Relaxed crystal structures

Sc7W12MoO48 (P1), relaxed in r2SCAN:
{"group": "P1", "cell": {"a": 9.614, "b": 9.711, "c": 13.359, "alpha": 89.95, "beta": 89.9, "gamma": 89.97}, "sites": [["Mo", "1a", 0.249, 0.0334, 0.117], ["Sc", "1a", 0.7506, 0.9664, 0.8811], ["Sc", "1a", 0.251, 0.5346, 0.3805], ["Sc", "1a", 0.7496, 0.4653, 0.619], ["Sc", "1a", 0.2509, 0.966, 0.6181], ["Sc", "1a", 0.7498, 0.0343, 0.3807], ["Sc", "1a", 0.2488, 0.4671, 0.881], ["Sc", "1a", 0.7501, 0.5335, 0.1195], ["W", "1a", 0.9752, 0.2496, 0.0001], ["W", "1a", 0.0252, 0.7507, 0.0022], ["W", "1a", 0.5247, 0.75, 0.5003], ["W", "1a", 0.4761, 0.25, 0.4993], ["W", "1a", 0.3962, 0.3796, 0.1437], ["W", "1a", 0.6046, 0.6178, 0.8559], ["W", "1a", 0.1063, 0.8826, 0.3542], ["W", "1a", 0.8954, 0.119, 0.6441], ["W", "1a", 0.1037, 0.6193, 0.6441], ["W", "1a", 0.8958, 0.3815, 0.3552], ["W", "1a", 0.3937, 0.1185, 0.8561], ["W", "1a", 0.6025, 0.8804, 0.1443], ["O", "1a", 0.3212, 0.4266, 0.0278], ["O", "1a", 0.6804, 0.5723, 0.972], ["O", "1a", 0.1829, 0.9267, 0.4705], ["O", "1a", 0.8195, 0.0765, 0.5275], ["O", "1a", 0.1762, 0.575, 0.5266], ["O", "1a", 0.8243, 0.4239, 0.4734], ["O", "1a", 0.3198, 0.0743, 0.9738], ["O", "1a", 0.6766, 0.9253, 0.0274], ["O", "1a", 0.135, 0.8709, 0.0634], ["O", "1a", 0.8655, 0.1303, 0.9383], ["O", "1a", 0.3688, 0.3741, 0.4401], ["O", "1a", 0.6313, 0.6258, 0.5599], ["O", "1a", 0.372, 0.1251, 0.5606], ["O", "1a", 0.6296, 0.8751, 0.44], ["O", "1a", 0.1273, 0.6251, 0.9397], ["O", "1a", 0.874, 0.3745, 0.064], ["O", "1a", 0.082, 0.1617, 0.0881], ["O", "1a", 0.92, 0.8367, 0.9129], ["O", "1a", 0.4175, 0.669, 0.41], ["O", "1a", 0.5837, 0.331, 0.5894], ["O", "1a", 0.4174, 0.8299, 0.5916], ["O", "1a", 0.5828, 0.1699, 0.4078], ["O", "1a", 0.0833, 0.3306, 0.9099], ["O", "1a", 0.9155, 0.6707, 0.092], ["O", "1a", 0.4204, 0.9113, 0.1408], ["O", "1a", 0.5757, 0.0896, 0.8598], ["O", "1a", 0.0781, 0.4094, 0.3576], ["O", "1a", 0.9215, 0.5917, 0.6414], ["O", "1a", 0.0777, 0.0919, 0.6376], ["O", "1a", 0.9239, 0.9096, 0.3611], ["O", "1a", 0.4219, 0.5933, 0.8619], ["O", "1a", 0.5791, 0.404, 0.1384], ["O", "1a", 0.36, 0.2026, 0.1665], ["O", "1a", 0.6399, 0.7939, 0.8311], ["O", "1a", 0.1383, 0.7059, 0.3296], ["O", "1a", 0.8634, 0.2953, 0.6701], ["O", "1a", 0.1355, 0.7962, 0.6678], ["O", "1a", 0.8636, 0.2049, 0.33], ["O", "1a", 0.363, 0.2957, 0.832], ["O", "1a", 0.6318, 0.7025, 0.1674], ["O", "1a", 0.3238, 0.4837, 0.2397], ["O", "1a", 0.6766, 0.5127, 0.7604], ["O", "1a", 0.1787, 0.9869, 0.2579], ["O", "1a", 0.822, 0.0137, 0.7391], ["O", "1a", 0.1804, 0.5158, 0.7388], ["O", "1a", 0.818, 0.4869, 0.2623], ["O", "1a", 0.3179, 0.0156, 0.761], ["O", "1a", 0.6801, 0.9824, 0.2393]]}

Sc7TaW12O48 (P1), relaxed in r2SCAN:
{"group": "P1", "cell": {"a": 9.606, "b": 9.719, "c": 13.403, "alpha": 89.93, "beta": 89.76, "gamma": 89.95}, "sites": [["Ta", "1a", 0.2486, 0.0323, 0.1175], ["Sc", "1a", 0.7499, 0.968, 0.8814], ["Sc", "1a", 0.2509, 0.5341, 0.3814], ["Sc", "1a", 0.75, 0.4656, 0.6189], ["Sc", "1a", 0.2511, 0.9665, 0.6184], ["Sc", "1a", 0.7504, 0.0341, 0.381], ["Sc", "1a", 0.2486, 0.4692, 0.881], ["Sc", "1a", 0.7494, 0.5318, 0.1194], ["W", "1a", 0.974, 0.2503, -0.001], ["W", "1a", 0.0256, 0.7524, 0.0022], ["W", "1a", 0.5252, 0.7502, 0.501], ["W", "1a", 0.476, 0.2497, 0.4993], ["W", "1a", 0.3936, 0.3814, 0.1431], ["W", "1a", 0.6065, 0.616, 0.8565], ["W", "1a", 0.109, 0.8828, 0.3552], ["W", "1a", 0.894, 0.1186, 0.6437], ["W", "1a", 0.1042, 0.6188, 0.6442], ["W", "1a", 0.8953, 0.3829, 0.3551], ["W", "1a", 0.3904, 0.1171, 0.857], ["W", "1a", 0.6055, 0.8812, 0.1443], ["O", "1a", 0.3177, 0.4316, 0.0292], ["O", "1a", 0.6835, 0.5677, 0.9711], ["O", "1a", 0.1873, 0.9293, 0.4696], ["O", "1a", 0.8167, 0.0764, 0.528], ["O", "1a", 0.1745, 0.5734, 0.5265], ["O", "1a", 0.8265, 0.426, 0.4737], ["O", "1a", 0.3167, 0.0693, 0.9756], ["O", "1a", 0.6799, 0.928, 0.0278], ["O", "1a", 0.1389, 0.8713, 0.0657], ["O", "1a", 0.8622, 0.1351, 0.9358], ["O", "1a", 0.3664, 0.3718, 0.4403], ["O", "1a", 0.6332, 0.6273, 0.5604], ["O", "1a", 0.3737, 0.1252, 0.5625], ["O", "1a", 0.629, 0.875, 0.4395], ["O", "1a", 0.1275, 0.6285, 0.9376], ["O", "1a", 0.8752, 0.3727, 0.0677], ["O", "1a", 0.0832, 0.1554, 0.0831], ["O", "1a", 0.9236, 0.8424, 0.914], ["O", "1a", 0.4174, 0.6678, 0.412], ["O", "1a", 0.5841, 0.3328, 0.5875], ["O", "1a", 0.4181, 0.8302, 0.5922], ["O", "1a", 0.5816, 0.1693, 0.4074], ["O", "1a", 0.0816, 0.335, 0.9104], ["O", "1a", 0.9167, 0.6689, 0.0904], ["O", "1a", 0.4225, 0.9196, 0.1403], ["O", "1a", 0.5723, 0.0864, 0.8612], ["O", "1a", 0.0779, 0.4106, 0.3551], ["O", "1a", 0.9219, 0.5908, 0.6437], ["O", "1a", 0.0764, 0.091, 0.6361], ["O", "1a", 0.9266, 0.9118, 0.363], ["O", "1a", 0.4233, 0.5937, 0.8638], ["O", "1a", 0.577, 0.4029, 0.1377], ["O", "1a", 0.3508, 0.2024, 0.1633], ["O", "1a", 0.644, 0.7917, 0.833], ["O", "1a", 0.1385, 0.7058, 0.3308], ["O", "1a", 0.8626, 0.295, 0.6696], ["O", "1a", 0.1354, 0.7961, 0.666], ["O", "1a", 0.8629, 0.2063, 0.331], ["O", "1a", 0.3625, 0.2955, 0.8357], ["O", "1a", 0.6307, 0.7019, 0.1645], ["O", "1a", 0.3264, 0.4848, 0.2412], ["O", "1a", 0.6755, 0.5115, 0.7598], ["O", "1a", 0.1813, 0.985, 0.2552], ["O", "1a", 0.8208, 0.014, 0.7389], ["O", "1a", 0.1834, 0.517, 0.7385], ["O", "1a", 0.8153, 0.4877, 0.2631], ["O", "1a", 0.3143, 0.0156, 0.7617], ["O", "1a", 0.6843, 0.9809, 0.2399]]}

Sc7TaW12O48 (P1), relaxed in HSEsol:
{"group": "P1", "cell": {"a": 9.566, "b": 9.672, "c": 13.38, "alpha": 90.08, "beta": 89.92, "gamma": 89.97}, "sites": [["Ta", "1a", 0.2497, 0.0309, 0.1161], ["Sc", "1a", 0.748, 0.969, 0.8819], ["Sc", "1a", 0.2499, 0.5322, 0.382], ["Sc", "1a", 0.7495, 0.4679, 0.6175], ["Sc", "1a", 0.2503, 0.9683, 0.6169], ["Sc", "1a", 0.7497, 0.0325, 0.3819], ["Sc", "1a", 0.2493, 0.469, 0.8816], ["Sc", "1a", 0.7509, 0.5318, 0.1178], ["W", "1a", 0.9742, 0.25, -0.0004], ["W", "1a", 0.0252, 0.7521, 0.0009], ["W", "1a", 0.5259, 0.7502, 0.5], ["W", "1a", 0.4742, 0.25, 0.4995], ["W", "1a", 0.3924, 0.3836, 0.1422], ["W", "1a", 0.608, 0.6142, 0.8568], ["W", "1a", 0.1094, 0.8848, 0.3556], ["W", "1a", 0.8908, 0.1165, 0.6435], ["W", "1a", 0.1067, 0.6158, 0.6435], ["W", "1a", 0.8915, 0.3854, 0.3554], ["W", "1a", 0.3887, 0.1155, 0.8566], ["W", "1a", 0.6065, 0.8837, 0.1436], ["O", "1a", 0.3155, 0.4375, 0.03], ["O", "1a", 0.6839, 0.5629, 0.9704], ["O", "1a", 0.1878, 0.9364, 0.4689], ["O", "1a", 0.8141, 0.0688, 0.5293], ["O", "1a", 0.1793, 0.5647, 0.5287], ["O", "1a", 0.8206, 0.4335, 0.4714], ["O", "1a", 0.3161, 0.0666, 0.9733], ["O", "1a", 0.6814, 0.9343, 0.0293], ["O", "1a", 0.1362, 0.8703, 0.0654], ["O", "1a", 0.8637, 0.1354, 0.9359], ["O", "1a", 0.3664, 0.3682, 0.4363], ["O", "1a", 0.6331, 0.6318, 0.5636], ["O", "1a", 0.3705, 0.1314, 0.5657], ["O", "1a", 0.6306, 0.8695, 0.4349], ["O", "1a", 0.1284, 0.6306, 0.9369], ["O", "1a", 0.8734, 0.3694, 0.0686], ["O", "1a", 0.0845, 0.1558, 0.0823], ["O", "1a", 0.9206, 0.8423, 0.9154], ["O", "1a", 0.4186, 0.662, 0.4141], ["O", "1a", 0.5822, 0.3382, 0.585], ["O", "1a", 0.4196, 0.8368, 0.5875], ["O", "1a", 0.5796, 0.1628, 0.4117], ["O", "1a", 0.0792, 0.339, 0.9133], ["O", "1a", 0.9162, 0.6661, 0.0873], ["O", "1a", 0.4232, 0.9191, 0.1383], ["O", "1a", 0.5705, 0.0844, 0.8616], ["O", "1a", 0.0734, 0.4123, 0.3573], ["O", "1a", 0.925, 0.5882, 0.6414], ["O", "1a", 0.0722, 0.0876, 0.6371], ["O", "1a", 0.9276, 0.9158, 0.3616], ["O", "1a", 0.4258, 0.5895, 0.8626], ["O", "1a", 0.5744, 0.4086, 0.1383], ["O", "1a", 0.3536, 0.2044, 0.1576], ["O", "1a", 0.6436, 0.7907, 0.8375], ["O", "1a", 0.1405, 0.7067, 0.3371], ["O", "1a", 0.8597, 0.2938, 0.6641], ["O", "1a", 0.1391, 0.7932, 0.6613], ["O", "1a", 0.8577, 0.2086, 0.3351], ["O", "1a", 0.3578, 0.2939, 0.8382], ["O", "1a", 0.634, 0.7055, 0.1611], ["O", "1a", 0.32, 0.4812, 0.241], ["O", "1a", 0.6792, 0.5143, 0.7592], ["O", "1a", 0.1823, 0.9802, 0.2547], ["O", "1a", 0.8176, 0.0172, 0.7408], ["O", "1a", 0.183, 0.5184, 0.7406], ["O", "1a", 0.8146, 0.4866, 0.2606], ["O", "1a", 0.3123, 0.0163, 0.7601], ["O", "1a", 0.6829, 0.9826, 0.2397]]}

PtSc7W12O48 (P1), relaxed in r2SCAN:
{"group": "P1", "cell": {"a": 9.579, "b": 9.669, "c": 13.398, "alpha": 90.39, "beta": 90.23, "gamma": 89.92}, "sites": [["Pt", "1a", 0.2514, 0.0361, 0.1171], ["Sc", "1a", 0.7524, 0.9703, 0.8835], ["Sc", "1a", 0.2488, 0.5344, 0.3792], ["Sc", "1a", 0.7467, 0.4639, 0.6187], ["Sc", "1a", 0.2494, 0.9645, 0.6165], ["Sc", "1a", 0.7493, 0.0329, 0.3802], ["Sc", "1a", 0.2503, 0.4701, 0.8807], ["Sc", "1a", 0.752, 0.5354, 0.1205], ["W", "1a", 0.9843, 0.2499, 0.0066], ["W", "1a", 0.0283, 0.7552, 0.0068], ["W", "1a", 0.5237, 0.7477, 0.4966], ["W", "1a", 0.4743, 0.2496, 0.4987], ["W", "1a", 0.398, 0.3716, 0.1424], ["W", "1a", 0.6071, 0.62, 0.8576], ["W", "1a", 0.1016, 0.8796, 0.355], ["W", "1a", 0.8958, 0.1176, 0.6455], ["W", "1a", 0.1035, 0.6198, 0.644], ["W", "1a", 0.8922, 0.3803, 0.3557], ["W", "1a", 0.4011, 0.1248, 0.8497], ["W", "1a", 0.594, 0.8836, 0.1428], ["O", "1a", 0.3229, 0.4201, 0.0275], ["O", "1a", 0.6852, 0.5715, 0.9722], ["O", "1a", 0.163, 0.9157, 0.4775], ["O", "1a", 0.8252, 0.072, 0.5272], ["O", "1a", 0.1802, 0.5779, 0.5274], ["O", "1a", 0.8175, 0.4194, 0.4731], ["O", "1a", 0.3154, 0.0755, 0.9592], ["O", "1a", 0.6734, 0.9325, 0.0295], ["O", "1a", 0.1274, 0.8825, 0.0721], ["O", "1a", 0.8813, 0.1237, 0.9451], ["O", "1a", 0.3713, 0.3779, 0.4401], ["O", "1a", 0.6275, 0.6213, 0.5571], ["O", "1a", 0.3646, 0.1226, 0.5516], ["O", "1a", 0.6313, 0.8735, 0.4401], ["O", "1a", 0.1372, 0.6339, 0.9451], ["O", "1a", 0.8748, 0.3704, 0.0683], ["O", "1a", 0.0965, 0.1729, 0.0982], ["O", "1a", 0.9193, 0.8339, 0.9166], ["O", "1a", 0.418, 0.6689, 0.4033], ["O", "1a", 0.5798, 0.326, 0.5935], ["O", "1a", 0.414, 0.8272, 0.5863], ["O", "1a", 0.5847, 0.1716, 0.4086], ["O", "1a", 0.0838, 0.3365, 0.9154], ["O", "1a", 0.9205, 0.6682, 0.0934], ["O", "1a", 0.4083, 0.9023, 0.1346], ["O", "1a", 0.5847, 0.1015, 0.8643], ["O", "1a", 0.0748, 0.4083, 0.3618], ["O", "1a", 0.9207, 0.5918, 0.6374], ["O", "1a", 0.079, 0.0933, 0.6441], ["O", "1a", 0.9175, 0.907, 0.3501], ["O", "1a", 0.4239, 0.5955, 0.8645], ["O", "1a", 0.5792, 0.407, 0.1397], ["O", "1a", 0.3762, 0.1893, 0.1621], ["O", "1a", 0.6403, 0.7976, 0.8351], ["O", "1a", 0.139, 0.7034, 0.3246], ["O", "1a", 0.8622, 0.295, 0.6699], ["O", "1a", 0.1353, 0.7962, 0.6725], ["O", "1a", 0.861, 0.2037, 0.3271], ["O", "1a", 0.3637, 0.3024, 0.827], ["O", "1a", 0.6321, 0.7067, 0.1647], ["O", "1a", 0.3185, 0.4695, 0.2389], ["O", "1a", 0.6774, 0.5171, 0.76], ["O", "1a", 0.1864, 0.993, 0.2733], ["O", "1a", 0.8211, 0.0146, 0.7409], ["O", "1a", 0.1764, 0.5157, 0.7401], ["O", "1a", 0.8167, 0.4889, 0.2635], ["O", "1a", 0.3375, 0.0186, 0.751], ["O", "1a", 0.664, 0.9869, 0.2401]]}

Sc7HfW12O48 (P1), relaxed in r2SCAN:
{"group": "P1", "cell": {"a": 9.636, "b": 9.729, "c": 13.424, "alpha": 89.9, "beta": 89.99, "gamma": 90.01}, "sites": [["Hf", "1a", 0.249, 0.0326, 0.1193], ["Sc", "1a", 0.7514, 0.9666, 0.8803], ["Sc", "1a", 0.2503, 0.5337, 0.3827], ["Sc", "1a", 0.7493, 0.4663, 0.6184], ["Sc", "1a", 0.2509, 0.9664, 0.6193], ["Sc", "1a", 0.7491, 0.0344, 0.3825], ["Sc", "1a", 0.2494, 0.4679, 0.8803], ["Sc", "1a", 0.7506, 0.5326, 0.1185], ["W", "1a", 0.9741, 0.2501, -0.0006], ["W", "1a", 0.0258, 0.7495, 0.0001], ["W", "1a", 0.5243, 0.7503, 0.5002], ["W", "1a", 0.4752, 0.2499, 0.4997], ["W", "1a", 0.3928, 0.385, 0.1447], ["W", "1a", 0.6058, 0.6167, 0.8557], ["W", "1a", 0.1048, 0.8819, 0.3571], ["W", "1a", 0.8951, 0.1186, 0.644], ["W", "1a", 0.1043, 0.6181, 0.6443], ["W", "1a", 0.8952, 0.3822, 0.3558], ["W", "1a", 0.3942, 0.1174, 0.8566], ["W", "1a", 0.6085, 0.883, 0.1443], ["O", "1a", 0.3194, 0.4308, 0.0288], ["O", "1a", 0.6798, 0.5701, 0.9717], ["O", "1a", 0.1796, 0.9271, 0.4726], ["O", "1a", 0.8205, 0.074, 0.5278], ["O", "1a", 0.1775, 0.5734, 0.5277], ["O", "1a", 0.8221, 0.4274, 0.4722], ["O", "1a", 0.3193, 0.0707, 0.9745], ["O", "1a", 0.6822, 0.9286, 0.0283], ["O", "1a", 0.1349, 0.8709, 0.0644], ["O", "1a", 0.8687, 0.1301, 0.9356], ["O", "1a", 0.369, 0.3728, 0.4385], ["O", "1a", 0.6302, 0.6269, 0.5609], ["O", "1a", 0.3701, 0.1267, 0.5614], ["O", "1a", 0.6295, 0.8735, 0.4385], ["O", "1a", 0.1303, 0.6286, 0.9364], ["O", "1a", 0.8691, 0.3707, 0.0631], ["O", "1a", 0.0824, 0.1617, 0.0881], ["O", "1a", 0.9202, 0.8362, 0.9123], ["O", "1a", 0.4162, 0.6685, 0.4111], ["O", "1a", 0.583, 0.3322, 0.5885], ["O", "1a", 0.4178, 0.8325, 0.59], ["O", "1a", 0.5815, 0.1676, 0.4096], ["O", "1a", 0.0826, 0.3343, 0.9119], ["O", "1a", 0.9179, 0.6654, 0.088], ["O", "1a", 0.4243, 0.9151, 0.1403], ["O", "1a", 0.5756, 0.0888, 0.8612], ["O", "1a", 0.0773, 0.4096, 0.3591], ["O", "1a", 0.9224, 0.5913, 0.6404], ["O", "1a", 0.077, 0.0906, 0.6393], ["O", "1a", 0.9234, 0.9096, 0.3619], ["O", "1a", 0.4235, 0.5912, 0.8605], ["O", "1a", 0.5747, 0.4099, 0.1401], ["O", "1a", 0.3558, 0.2063, 0.1673], ["O", "1a", 0.6403, 0.7933, 0.8331], ["O", "1a", 0.1363, 0.7058, 0.3334], ["O", "1a", 0.8629, 0.2952, 0.6676], ["O", "1a", 0.1377, 0.7945, 0.6677], ["O", "1a", 0.8629, 0.2055, 0.3326], ["O", "1a", 0.3626, 0.2944, 0.835], ["O", "1a", 0.6384, 0.7057, 0.1662], ["O", "1a", 0.3199, 0.4886, 0.2396], ["O", "1a", 0.679, 0.5139, 0.76], ["O", "1a", 0.1802, 0.9861, 0.2598], ["O", "1a", 0.8201, 0.0149, 0.7387], ["O", "1a", 0.1797, 0.5141, 0.7388], ["O", "1a", 0.8196, 0.485, 0.2607], ["O", "1a", 0.3195, 0.0158, 0.761], ["O", "1a", 0.6843, 0.9843, 0.2395]]}

Sc7W12TcO48 (P1), relaxed in r2SCAN:
{"group": "P1", "cell": {"a": 9.597, "b": 9.695, "c": 13.341, "alpha": 89.97, "beta": 89.81, "gamma": 89.93}, "sites": [["Tc", "1a", 0.2498, 0.0329, 0.116], ["Sc", "1a", 0.7505, 0.9674, 0.8821], ["Sc", "1a", 0.251, 0.535, 0.3798], ["Sc", "1a", 0.7498, 0.4646, 0.6193], ["Sc", "1a", 0.2513, 0.966, 0.6173], ["Sc", "1a", 0.7507, 0.0338, 0.3794], ["Sc", "1a", 0.2492, 0.4677, 0.8809], ["Sc", "1a", 0.7503, 0.5327, 0.12], ["W", "1a", 0.9766, 0.2495, 0.0013], ["W", "1a", 0.027, 0.753, 0.0045], ["W", "1a", 0.5252, 0.7495, 0.5], ["W", "1a", 0.4765, 0.25, 0.4989], ["W", "1a", 0.3968, 0.3751, 0.1429], ["W", "1a", 0.6056, 0.6174, 0.8566], ["W", "1a", 0.1093, 0.8841, 0.352], ["W", "1a", 0.8954, 0.1185, 0.6439], ["W", "1a", 0.1034, 0.6199, 0.6438], ["W", "1a", 0.8957, 0.3818, 0.3549], ["W", "1a", 0.3918, 0.1172, 0.8569], ["W", "1a", 0.6, 0.8791, 0.1441], ["O", "1a", 0.3214, 0.4256, 0.0282], ["O", "1a", 0.683, 0.5708, 0.9721], ["O", "1a", 0.1859, 0.9279, 0.4685], ["O", "1a", 0.8186, 0.0766, 0.5274], ["O", "1a", 0.1745, 0.5755, 0.5255], ["O", "1a", 0.8268, 0.4223, 0.4744], ["O", "1a", 0.3179, 0.0721, 0.9747], ["O", "1a", 0.6758, 0.9251, 0.0274], ["O", "1a", 0.138, 0.8732, 0.0663], ["O", "1a", 0.8646, 0.1319, 0.9397], ["O", "1a", 0.3674, 0.3738, 0.4407], ["O", "1a", 0.6327, 0.6254, 0.5592], ["O", "1a", 0.3739, 0.1239, 0.5605], ["O", "1a", 0.6297, 0.8756, 0.4401], ["O", "1a", 0.1285, 0.6269, 0.9416], ["O", "1a", 0.8771, 0.3746, 0.0679], ["O", "1a", 0.0848, 0.1599, 0.0873], ["O", "1a", 0.9227, 0.839, 0.9149], ["O", "1a", 0.4185, 0.6681, 0.4092], ["O", "1a", 0.5839, 0.3312, 0.5891], ["O", "1a", 0.417, 0.8279, 0.5918], ["O", "1a", 0.5834, 0.1713, 0.4065], ["O", "1a", 0.0828, 0.3327, 0.9106], ["O", "1a", 0.9159, 0.6726, 0.0934], ["O", "1a", 0.4181, 0.9116, 0.14], ["O", "1a", 0.5744, 0.0885, 0.8609], ["O", "1a", 0.0781, 0.4106, 0.3552], ["O", "1a", 0.9211, 0.5917, 0.6428], ["O", "1a", 0.0781, 0.0923, 0.6363], ["O", "1a", 0.9261, 0.9109, 0.3593], ["O", "1a", 0.4223, 0.5945, 0.8639], ["O", "1a", 0.5797, 0.3998, 0.137], ["O", "1a", 0.3597, 0.1965, 0.1638], ["O", "1a", 0.6427, 0.7931, 0.8313], ["O", "1a", 0.1408, 0.7068, 0.3268], ["O", "1a", 0.8633, 0.2948, 0.671], ["O", "1a", 0.1339, 0.7973, 0.6668], ["O", "1a", 0.8637, 0.2053, 0.3285], ["O", "1a", 0.3625, 0.2953, 0.8332], ["O", "1a", 0.6282, 0.7005, 0.1665], ["O", "1a", 0.3259, 0.4787, 0.2398], ["O", "1a", 0.6752, 0.5113, 0.7605], ["O", "1a", 0.1813, 0.9886, 0.2555], ["O", "1a", 0.8231, 0.0129, 0.7395], ["O", "1a", 0.182, 0.5175, 0.7387], ["O", "1a", 0.8148, 0.4889, 0.2641], ["O", "1a", 0.3164, 0.0147, 0.7613], ["O", "1a", 0.6782, 0.9813, 0.2392]]}

Sc7ZrW12O48 (P1), relaxed in r2SCAN:
{"group": "P1", "cell": {"a": 9.643, "b": 9.736, "c": 13.435, "alpha": 89.92, "beta": 90.01, "gamma": 90.03}, "sites": [["Zr", "1a", 0.249, 0.0327, 0.1195], ["Sc", "1a", 0.7515, 0.9665, 0.8798], ["Sc", "1a", 0.2503, 0.5333, 0.3827], ["Sc", "1a", 0.7494, 0.4666, 0.6179], ["Sc", "1a", 0.2507, 0.9663, 0.6194], ["Sc", "1a", 0.7491, 0.0342, 0.3824], ["Sc", "1a", 0.2497, 0.4678, 0.88], ["Sc", "1a", 0.7509, 0.5326, 0.1178], ["W", "1a", 0.9737, 0.2505, -0.0017], ["W", "1a", 0.0254, 0.749, -0.0017], ["W", "1a", 0.5242, 0.7503, 0.5], ["W", "1a", 0.4751, 0.2497, 0.4996], ["W", "1a", 0.3926, 0.3871, 0.1446], ["W", "1a", 0.6058, 0.6171, 0.8549], ["W", "1a", 0.1036, 0.8806, 0.3581], ["W", "1a", 0.8951, 0.1186, 0.6437], ["W", "1a", 0.1048, 0.6177, 0.6441], ["W", "1a", 0.8952, 0.3821, 0.3556], ["W", "1a", 0.3952, 0.1179, 0.8558], ["W", "1a", 0.6105, 0.8834, 0.144], ["O", "1a", 0.3198, 0.4319, 0.0283], ["O", "1a", 0.6787, 0.571, 0.9713], ["O", "1a", 0.1784, 0.9264, 0.4735], ["O", "1a", 0.8212, 0.0737, 0.5275], ["O", "1a", 0.1791, 0.5729, 0.5281], ["O", "1a", 0.8205, 0.4283, 0.4712], ["O", "1a", 0.3204, 0.0716, 0.9733], ["O", "1a", 0.6835, 0.929, 0.0278], ["O", "1a", 0.1329, 0.8708, 0.0628], ["O", "1a", 0.8702, 0.1289, 0.9343], ["O", "1a", 0.3699, 0.3726, 0.4378], ["O", "1a", 0.6296, 0.627, 0.5609], ["O", "1a", 0.3692, 0.1273, 0.5611], ["O", "1a", 0.6296, 0.873, 0.4382], ["O", "1a", 0.1311, 0.6291, 0.9347], ["O", "1a", 0.8669, 0.3704, 0.0611], ["O", "1a", 0.0812, 0.1637, 0.0877], ["O", "1a", 0.9193, 0.8351, 0.9105], ["O", "1a", 0.416, 0.6685, 0.411], ["O", "1a", 0.5828, 0.3322, 0.5885], ["O", "1a", 0.418, 0.8332, 0.5894], ["O", "1a", 0.5814, 0.1667, 0.4102], ["O", "1a", 0.0828, 0.335, 0.9115], ["O", "1a", 0.9184, 0.6639, 0.0862], ["O", "1a", 0.4267, 0.9144, 0.1402], ["O", "1a", 0.5765, 0.0897, 0.8608], ["O", "1a", 0.0773, 0.4087, 0.3604], ["O", "1a", 0.9228, 0.5912, 0.6391], ["O", "1a", 0.0768, 0.0902, 0.6399], ["O", "1a", 0.9224, 0.9087, 0.3622], ["O", "1a", 0.4237, 0.5906, 0.8587], ["O", "1a", 0.5743, 0.4125, 0.1408], ["O", "1a", 0.3566, 0.2088, 0.1674], ["O", "1a", 0.6394, 0.7938, 0.8327], ["O", "1a", 0.1349, 0.7044, 0.3347], ["O", "1a", 0.8629, 0.2954, 0.6666], ["O", "1a", 0.1386, 0.7938, 0.668], ["O", "1a", 0.8626, 0.2054, 0.333], ["O", "1a", 0.3627, 0.2946, 0.8341], ["O", "1a", 0.6415, 0.7066, 0.1664], ["O", "1a", 0.3184, 0.4901, 0.2394], ["O", "1a", 0.6804, 0.5148, 0.7595], ["O", "1a", 0.1795, 0.9839, 0.2611], ["O", "1a", 0.8191, 0.0154, 0.7381], ["O", "1a", 0.179, 0.5131, 0.7385], ["O", "1a", 0.8217, 0.4841, 0.2596], ["O", "1a", 0.3207, 0.016, 0.7604], ["O", "1a", 0.6853, 0.9853, 0.2393]]}
